Relaxed structures: P42/mnm GeO2(100) on C2/m As2Te3(001)

7 cells of GeO2(100) on 3 of As2Te3(001), with [021] along [1-30]; the film is strained by +2.9% and −3.0% in the plane and +0.2% along its normal. The learned potential PET-MAD placed the film on the substrate, for up to three pairs of terminations. DFT then relaxed up to 6 Å on each side of the interface, with the rest of the substrate held and the rest of the film rigid, and the same atoms of each slab alone.

The interface (36 As, 56 Ge, 112 O and 54 Te atoms), relaxed in r2SCAN+rVV10:
258
Lattice="-6.0325 -7.3267 0 6.0325 -7.3267 0 0 0 61.44" pbc="T T F"
As -1.996 -7.676 6.523
As 2.025 -7.676 6.523
As 0.014 -0.349 6.523
Te 0.003 -12.551 7.37
Te -2.008 -5.224 7.37
Te 2.014 -5.224 7.37
Te -4.007 -8.746 7.96
Te 0.014 -8.746 7.96
Te 4.036 -8.746 7.96
As -4.025 -6.027 9.339
As -0.003 -6.027 9.339
As 4.018 -6.027 9.339
Te -2.01 -10.848 10.436
Te 2.012 -10.848 10.436
Te 0.001 -3.521 10.436
Te -0.002 -14.357 11.092
Te -2.012 -7.03 11.092
Te 2.009 -7.03 11.092
As 0 -11.829 12.188
As -2.011 -4.503 12.188
As 2.011 -4.503 12.188
Te -4.022 -9.211 13.648
Te 0 -9.211 13.648
Te 4.022 -9.211 13.648
Te -4.022 -5.407 14.12
Te 0 -5.407 14.12
Te 4.022 -5.407 14.12
As -2.011 -10.3 15.146
As 2.011 -10.3 15.146
As 0 -2.974 15.146
As 0 -14.109 16.4
As -2.011 -6.782 16.4
As 2.011 -6.782 16.4
Te 0 -11.675 17.426
Te -2.011 -4.349 17.426
Te 2.011 -4.349 17.426
Te -4.022 -7.872 17.898
Te 0 -7.872 17.898
Te 4.022 -7.872 17.898
As -4.022 -5.253 19.357
As 0 -5.253 19.357
As 4.022 -5.253 19.357
Te -2.011 -10.048 20.443
Te 2.011 -10.048 20.443
Te 0 -2.721 20.443
Te 0 -13.552 21.093
Te -2.011 -6.225 21.093
Te 2.011 -6.225 21.093
As 0 -11.02 22.178
As -2.011 -3.693 22.178
As 2.011 -3.693 22.178
Te -4.022 -8.401 23.638
Te 0 -8.401 23.638
Te 4.022 -8.401 23.638
Te -2.011 -11.924 24.109
Te 2.011 -11.924 24.109
Te 0 -4.597 24.109
As -2.011 -9.491 25.136
As 2.011 -9.491 25.136
As 0 -2.164 25.136
As 0 -13.299 26.39
As -2.011 -5.972 26.39
As 2.011 -5.972 26.39
Te 0 -10.866 27.416
Te -2.011 -3.539 27.416
Te 2.011 -3.539 27.416
Te -4.022 -7.062 27.887
Te 0 -7.062 27.887
Te 4.022 -7.062 27.887
As -2.011 -11.77 29.347
As 2.011 -11.77 29.347
As 0 -4.443 29.347
Te -2.008 -9.253 30.454
Te 2.006 -9.26 30.456
Te 0.01 -1.939 30.452
Te -0.012 -12.76 31.053
Te -2.021 -5.442 31.076
Te 2.033 -5.444 31.054
As 0.01 -10.275 32.193
As -2.007 -2.97 32.214
As 2.009 -2.965 32.192
Te 0.049 -7.548 33.342
Te -4.084 -7.566 33.388
Te 4.048 -7.58 33.498
Te 0.001 -3.795 34.103
Te -2.007 -10.975 34.217
Te 2.016 -11.038 34.167
As 1.998 -8.554 34.944
As -2.01 -8.459 34.857
As 0.023 -1.346 34.944
O 1.549 -10.092 37.541
O -1.016 -9.026 37.55
O -3.611 -7.983 37.523
O 3.281 -5.887 37.513
O 0.699 -4.849 37.515
O -1.89 -3.798 37.52
O -0.147 -14.192 37.554
Ge 2.658 -11.092 38.528
Ge 0.066 -10.048 38.549
Ge -2.521 -8.99 38.536
Ge -5.106 -7.929 38.519
Ge 4.379 -6.876 38.523
Ge 1.795 -5.849 38.517
Ge -0.788 -4.801 38.516
O 0.951 -11.552 39.317
O -1.64 -10.507 39.312
O -4.22 -9.453 39.302
O 2.676 -7.361 39.301
O 0.09 -6.316 39.299
O -2.495 -5.273 39.299
O -0.777 -1.084 39.277
O -1.176 -13.043 39.874
O 3.14 -9.903 39.858
O 0.555 -8.855 39.866
O -2.032 -7.808 39.862
O -4.617 -6.766 39.869
O 2.276 -4.67 39.859
O -0.306 -3.622 39.855
Ge 0.468 -12.719 40.71
Ge -2.119 -11.673 40.712
Ge 2.196 -8.528 40.702
Ge -0.391 -7.48 40.703
Ge -2.978 -6.436 40.706
Ge 1.331 -3.297 40.7
Ge -1.253 -2.249 40.694
O -0.502 -11.406 41.578
O -3.088 -10.359 41.573
O 3.812 -8.264 41.566
O 1.223 -7.218 41.573
O -1.363 -6.171 41.572
O -3.948 -5.127 41.576
O 0.359 -1.983 41.564
O -0.07 -14.023 42.034
O 1.655 -9.836 42.032
O -0.932 -8.79 42.031
O -3.517 -7.745 42.033
O 3.376 -5.65 42.034
O 0.791 -4.603 42.03
O -1.793 -3.557 42.029
Ge 2.624 -11.147 42.908
Ge 0.038 -10.1 42.908
Ge -2.547 -9.053 42.908
Ge -5.132 -8.007 42.908
Ge 4.347 -6.96 42.908
Ge 1.762 -5.913 42.908
Ge -0.824 -4.867 42.908
O 1.009 -11.412 43.787
O -1.577 -10.366 43.787
O -4.162 -9.319 43.787
O 2.732 -7.226 43.787
O 0.147 -6.179 43.787
O -2.438 -5.132 43.787
O -0.715 -0.946 43.787
O -1.146 -12.983 44.234
O 3.163 -9.843 44.234
O 0.578 -8.797 44.234
O -2.007 -7.75 44.234
O -4.593 -6.703 44.234
O 2.301 -4.61 44.234
O -0.284 -3.563 44.234
Ge 0.469 -12.717 45.112
Ge -2.116 -11.67 45.112
Ge 2.193 -8.53 45.112
Ge -0.393 -7.484 45.112
Ge -2.978 -6.437 45.112
Ge 1.331 -3.297 45.112
Ge -1.254 -2.25 45.112
O -0.501 -11.405 45.99
O -3.086 -10.358 45.99
O 3.808 -8.265 45.99
O 1.222 -7.218 45.99
O -1.363 -6.171 45.99
O -3.948 -5.125 45.99
O 0.361 -1.985 45.99
O -0.07 -14.022 46.438
O 1.654 -9.835 46.438
O -0.931 -8.788 46.438
O -3.517 -7.742 46.438
O 3.377 -5.648 46.438
O 0.792 -4.602 46.438
O -1.793 -3.555 46.438
Ge 2.624 -11.147 47.316
Ge 0.038 -10.1 47.316
Ge -2.547 -9.053 47.316
Ge -5.132 -8.007 47.316
Ge 4.347 -6.96 47.316
Ge 1.762 -5.913 47.316
Ge -0.824 -4.867 47.316
O 1.009 -11.412 48.195
O -1.577 -10.366 48.195
O -4.162 -9.319 48.195
O 2.732 -7.226 48.195
O 0.147 -6.179 48.195
O -2.438 -5.132 48.195
O -0.715 -0.946 48.195
O -1.146 -12.983 48.643
O 3.163 -9.843 48.643
O 0.578 -8.797 48.643
O -2.007 -7.75 48.643
O -4.593 -6.703 48.643
O 2.301 -4.61 48.643
O -0.284 -3.563 48.643
Ge 0.469 -12.717 49.52
Ge -2.116 -11.67 49.52
Ge 2.193 -8.53 49.52
Ge -0.393 -7.484 49.52
Ge -2.978 -6.437 49.52
Ge 1.331 -3.297 49.52
Ge -1.254 -2.25 49.52
O -0.503 -11.412 50.398
O -3.089 -10.365 50.398
O 3.806 -8.272 50.398
O 1.22 -7.225 50.398
O -1.365 -6.178 50.398
O -3.95 -5.132 50.398
O 0.358 -1.992 50.398
O -0.072 -14.03 50.855
O 1.651 -9.843 50.855
O -0.934 -8.797 50.855
O -3.519 -7.75 50.855
O 3.375 -5.657 50.855
O 0.789 -4.61 50.855
O -1.796 -3.563 50.855
Ge 2.623 -11.148 51.728
Ge 0.038 -10.101 51.728
Ge -2.548 -9.055 51.728
Ge -5.133 -8.008 51.728
Ge 4.346 -6.961 51.728
Ge 1.761 -5.915 51.728
Ge -0.824 -4.868 51.728
O 0.981 -11.477 52.566
O -1.604 -10.431 52.566
O -4.19 -9.384 52.566
O 2.704 -7.291 52.566
O 0.119 -6.244 52.566
O -2.466 -5.197 52.566
O -0.743 -1.011 52.566
O -1.206 -13.125 53.129
O 3.103 -9.985 53.129
O 0.517 -8.938 53.129
O -2.068 -7.891 53.129
O -4.653 -6.845 53.129
O 2.241 -4.751 53.129
O -0.344 -3.705 53.129
Ge 0.496 -12.654 53.91
Ge -2.089 -11.608 53.91
Ge 2.22 -8.468 53.91
Ge -0.365 -7.421 53.91
Ge -2.951 -6.374 53.91
Ge 1.358 -3.234 53.91
Ge -1.227 -2.188 53.91
O -0.603 -11.656 54.907
O -3.188 -10.609 54.907
O 3.706 -8.516 54.907
O 1.121 -7.469 54.907
O -1.465 -6.423 54.907
O -4.05 -5.376 54.907
O 0.259 -2.236 54.907

The strained slab of P42/mnm GeO2(100) alone (56 Ge and 112 O atoms), relaxed in r2SCAN+rVV10:
168
Lattice="-6.0325 -7.3267 0 6.0325 -7.3267 0 0 0 30.72" pbc="T T F"
O -0.158 -14.236 6.69
O 1.565 -10.051 6.689
O -1.02 -9.004 6.69
O -3.605 -7.956 6.689
O 3.289 -5.863 6.69
O 0.704 -4.816 6.69
O -1.881 -3.77 6.689
Ge 2.66 -11.057 7.677
Ge 0.075 -10.011 7.677
Ge -2.51 -8.963 7.678
Ge -5.095 -7.915 7.678
Ge 4.384 -6.87 7.678
Ge 1.799 -5.823 7.678
Ge -0.786 -4.776 7.678
O 0.956 -11.53 8.458
O -1.63 -10.482 8.459
O -4.216 -9.435 8.458
O 2.679 -7.342 8.459
O 0.093 -6.295 8.459
O -2.491 -5.248 8.459
O -0.767 -1.062 8.459
O -1.164 -13.017 9.016
O 3.145 -9.878 9.014
O 0.56 -8.833 9.015
O -2.023 -7.785 9.015
O -4.61 -6.736 9.016
O 2.283 -4.644 9.015
O -0.302 -3.596 9.015
Ge 0.475 -12.692 9.852
Ge -2.11 -11.646 9.852
Ge 2.199 -8.507 9.851
Ge -0.384 -7.46 9.852
Ge -2.97 -6.413 9.852
Ge 1.337 -3.272 9.852
Ge -1.249 -2.225 9.852
O -0.498 -11.386 10.727
O -3.082 -10.339 10.727
O 3.811 -8.245 10.727
O 1.228 -7.2 10.727
O -1.356 -6.154 10.726
O -3.944 -5.107 10.726
O 0.364 -1.966 10.726
O -0.068 -14.005 11.181
O 1.656 -9.818 11.181
O -0.93 -8.772 11.18
O -3.514 -7.724 11.181
O 3.379 -5.632 11.18
O 0.794 -4.585 11.18
O -1.791 -3.538 11.18
Ge 2.626 -11.127 12.054
Ge 0.041 -10.081 12.054
Ge -2.544 -9.034 12.054
Ge -5.129 -7.987 12.054
Ge 4.35 -6.941 12.054
Ge 1.765 -5.894 12.054
Ge -0.821 -4.847 12.054
O 1.012 -11.393 12.933
O -1.574 -10.346 12.933
O -4.159 -9.3 12.933
O 2.735 -7.206 12.933
O 0.15 -6.16 12.933
O -2.436 -5.113 12.933
O -0.712 -0.926 12.933
O -1.143 -12.964 13.381
O 3.166 -9.824 13.381
O 0.581 -8.777 13.381
O -2.004 -7.731 13.381
O -4.59 -6.684 13.381
O 2.304 -4.591 13.381
O -0.281 -3.544 13.381
Ge 0.472 -12.698 14.258
Ge -2.113 -11.651 14.258
Ge 2.196 -8.511 14.258
Ge -0.39 -7.464 14.258
Ge -2.975 -6.418 14.258
Ge 1.334 -3.278 14.258
Ge -1.251 -2.231 14.258
O -0.498 -11.385 15.136
O -3.083 -10.339 15.136
O 3.811 -8.245 15.136
O 1.225 -7.199 15.136
O -1.36 -6.152 15.136
O -3.945 -5.105 15.136
O 0.364 -1.965 15.136
O -0.067 -14.002 15.584
O 1.657 -9.816 15.584
O -0.928 -8.769 15.584
O -3.514 -7.722 15.584
O 3.38 -5.629 15.584
O 0.795 -4.582 15.584
O -1.79 -3.535 15.584
Ge 2.626 -11.127 16.462
Ge 0.041 -10.081 16.462
Ge -2.544 -9.034 16.462
Ge -5.129 -7.987 16.462
Ge 4.35 -6.941 16.462
Ge 1.765 -5.894 16.462
Ge -0.821 -4.847 16.462
O 1.012 -11.393 17.341
O -1.574 -10.346 17.341
O -4.159 -9.3 17.341
O 2.735 -7.206 17.341
O 0.15 -6.16 17.341
O -2.436 -5.113 17.341
O -0.712 -0.926 17.341
O -1.143 -12.964 17.789
O 3.166 -9.824 17.789
O 0.581 -8.777 17.789
O -2.004 -7.731 17.789
O -4.59 -6.684 17.789
O 2.304 -4.591 17.789
O -0.281 -3.544 17.789
Ge 0.472 -12.698 18.667
Ge -2.113 -11.651 18.667
Ge 2.196 -8.511 18.667
Ge -0.39 -7.464 18.667
Ge -2.975 -6.418 18.667
Ge 1.334 -3.278 18.667
Ge -1.251 -2.231 18.667
O -0.5 -11.392 19.544
O -3.086 -10.346 19.544
O 3.808 -8.252 19.544
O 1.223 -7.206 19.544
O -1.362 -6.159 19.544
O -3.947 -5.112 19.544
O 0.361 -1.972 19.544
O -0.07 -14.011 20.001
O 1.654 -9.824 20.001
O -0.931 -8.777 20.001
O -3.517 -7.731 20.001
O 3.378 -5.637 20.001
O 0.792 -4.591 20.001
O -1.793 -3.544 20.001
Ge 2.626 -11.129 20.874
Ge 0.041 -10.082 20.874
Ge -2.545 -9.035 20.874
Ge -5.13 -7.988 20.874
Ge 4.349 -6.942 20.874
Ge 1.764 -5.895 20.874
Ge -0.821 -4.848 20.874
O 0.984 -11.458 21.712
O -1.601 -10.411 21.712
O -4.187 -9.365 21.712
O 2.707 -7.271 21.712
O 0.122 -6.225 21.712
O -2.463 -5.178 21.712
O -0.74 -0.991 21.712
O -1.203 -13.105 22.275
O 3.106 -9.965 22.275
O 0.52 -8.919 22.275
O -2.065 -7.872 22.275
O -4.65 -6.825 22.275
O 2.244 -4.732 22.275
O -0.341 -3.685 22.275
Ge 0.499 -12.635 23.056
Ge -2.086 -11.588 23.056
Ge 2.223 -8.448 23.056
Ge -0.363 -7.402 23.056
Ge -2.948 -6.355 23.056
Ge 1.361 -3.215 23.056
Ge -1.224 -2.168 23.056
O -0.6 -11.636 24.052
O -3.185 -10.59 24.052
O 3.709 -8.496 24.052
O 1.124 -7.45 24.052
O -1.462 -6.403 24.052
O -4.047 -5.357 24.052
O 0.262 -2.216 24.052
